Relaxed surfaces of Ni5Cu4 (P-3m1)

Miller indices refer to the conventional cell with roughly a = 2.5 Å, c = 18.3 Å. A slab's termination, or an adsorbate's site, needn't be the most stable one. Unless it was free, the lattice is the bulk crystal's, which may come from another functional.

A (0001) slab (4 Cu and 5 Ni atoms, net moment 3.1 μB), relaxed in RPBE:
9
Lattice="2.5441 0 0 -1.2721 2.2033 0 0 0 30.7577" pbc="T T F"
Cu 1.272 0.734 7.095
Cu 0 0 9.224
Ni 0 1.469 11.318
Ni 1.272 0.734 13.344
Ni 0 0 15.379
Ni 0 1.469 17.414
Ni 1.272 0.734 19.44
Cu 0 0 21.533
Cu 0 1.469 23.662

A (0001) slab with CO2H added as an adsorbate (1 C, 28 Cu, 1 H, 35 Ni and 2 O atoms, net moment 21 μB), relaxed in RPBE with the first 35 atoms held:
67
Lattice="-1.2721 6.6099 0 -6.3603 2.2033 0 0 0 30.7577" pbc="T T F"
Cu -1.272 0.734 5.845
Cu -5.088 2.938 5.845
Cu -2.544 2.938 5.845
Cu -6.36 5.141 5.845
Cu -3.816 5.141 5.845
Cu -1.272 5.141 5.845
Cu -5.088 7.344 5.845
Cu 0 0 7.974
Cu -3.816 2.203 7.974
Cu -1.272 2.203 7.974
Cu -5.088 4.407 7.974
Cu -2.544 4.407 7.974
Cu -6.36 6.61 7.974
Cu -3.816 6.61 7.974
Ni -2.544 1.469 10.068
Ni -6.36 3.672 10.068
Ni -3.816 3.672 10.068
Ni -1.272 3.672 10.068
Ni -5.088 5.875 10.068
Ni -2.544 5.875 10.068
Ni -6.36 8.079 10.068
Ni -1.272 0.734 12.094
Ni -5.088 2.938 12.094
Ni -2.544 2.938 12.094
Ni -6.36 5.141 12.094
Ni -3.816 5.141 12.094
Ni -1.272 5.141 12.094
Ni -5.088 7.344 12.094
Ni 0 0 14.129
Ni -3.816 2.203 14.129
Ni -1.272 2.203 14.129
Ni -5.088 4.407 14.129
Ni -2.544 4.407 14.129
Ni -6.36 6.61 14.129
Ni -3.816 6.61 14.129
Ni -2.544 1.471 16.167
Ni -6.36 3.672 16.161
Ni -3.819 3.671 16.163
Ni -1.271 3.672 16.162
Ni -5.087 5.875 16.16
Ni -2.546 5.874 16.164
Ni -6.36 8.081 16.164
Ni -1.27 0.734 18.186
Ni -5.087 2.933 18.197
Ni -2.545 2.947 18.19
Ni -6.366 5.138 18.186
Ni -3.816 5.147 18.193
Ni -1.273 5.143 18.189
Ni -5.083 7.342 18.187
Cu -3.8 2.193 20.287
Cu -1.291 2.198 20.284
Cu -5.092 4.407 20.264
Cu -2.547 4.424 20.302
Cu -6.359 6.61 20.264
Cu -3.806 6.62 20.317
Cu -1.285 6.607 20.298
Cu -6.349 3.684 22.366
Cu -3.838 3.673 22.364
Cu -1.272 3.668 22.38
Cu -5.12 5.87 22.366
Cu -6.358 8.072 22.373
Cu -2.532 5.838 22.502
Cu -2.559 1.493 22.557
C -2.197 0.905 24.417
O -2.872 6.435 24.599
H -2.998 2.408 25.248
O -2.558 1.586 25.533

A (0001) slab with CO2H added as an adsorbate (1 C, 28 Cu, 1 H, 35 Ni and 2 O atoms, net moment 21.2 μB), relaxed in RPBE with the first 35 atoms held:
67
Lattice="-1.2721 6.6099 0 -6.3603 2.2033 0 0 0 30.7577" pbc="T T F"
Cu -1.272 0.734 5.845
Cu -5.088 2.938 5.845
Cu -2.544 2.938 5.845
Cu -6.36 5.141 5.845
Cu -3.816 5.141 5.845
Cu -1.272 5.141 5.845
Cu -5.088 7.344 5.845
Cu 0 0 7.974
Cu -3.816 2.203 7.974
Cu -1.272 2.203 7.974
Cu -5.088 4.407 7.974
Cu -2.544 4.407 7.974
Cu -6.36 6.61 7.974
Cu -3.816 6.61 7.974
Ni -2.544 1.469 10.068
Ni -6.36 3.672 10.068
Ni -3.816 3.672 10.068
Ni -1.272 3.672 10.068
Ni -5.088 5.875 10.068
Ni -2.544 5.875 10.068
Ni -6.36 8.079 10.068
Ni -1.272 0.734 12.094
Ni -5.088 2.938 12.094
Ni -2.544 2.938 12.094
Ni -6.36 5.141 12.094
Ni -3.816 5.141 12.094
Ni -1.272 5.141 12.094
Ni -5.088 7.344 12.094
Ni 0 0 14.129
Ni -3.816 2.203 14.129
Ni -1.272 2.203 14.129
Ni -5.088 4.407 14.129
Ni -2.544 4.407 14.129
Ni -6.36 6.61 14.129
Ni -3.816 6.61 14.129
Ni -2.543 1.469 16.162
Ni -6.36 3.671 16.162
Ni -3.819 3.67 16.162
Ni -1.273 3.673 16.16
Ni -5.088 5.877 16.164
Ni -2.542 5.874 16.166
Ni -6.359 8.079 16.163
Ni -1.278 0.727 18.189
Ni -5.098 2.939 18.196
Ni -2.544 2.945 18.184
Ni -6.36 5.141 18.182
Ni -3.816 5.141 18.186
Ni -1.263 5.137 18.193
Ni -5.083 7.339 18.19
Cu -3.818 2.205 20.25
Cu -1.274 2.201 20.252
Cu -5.089 4.422 20.288
Cu -2.541 4.426 20.288
Cu -6.337 6.599 20.301
Cu -3.816 6.59 20.329
Cu -1.292 6.597 20.298
Cu -2.543 1.499 22.347
Cu -3.822 3.658 22.344
Cu -6.368 3.679 22.353
Cu -1.279 3.666 22.352
Cu -6.346 8.094 22.353
Cu -2.526 5.875 22.547
Cu -5.103 5.879 22.551
O -4.954 5.86 24.598
O -2.668 5.87 24.595
C -3.81 5.863 25.151
H -3.809 5.857 26.26
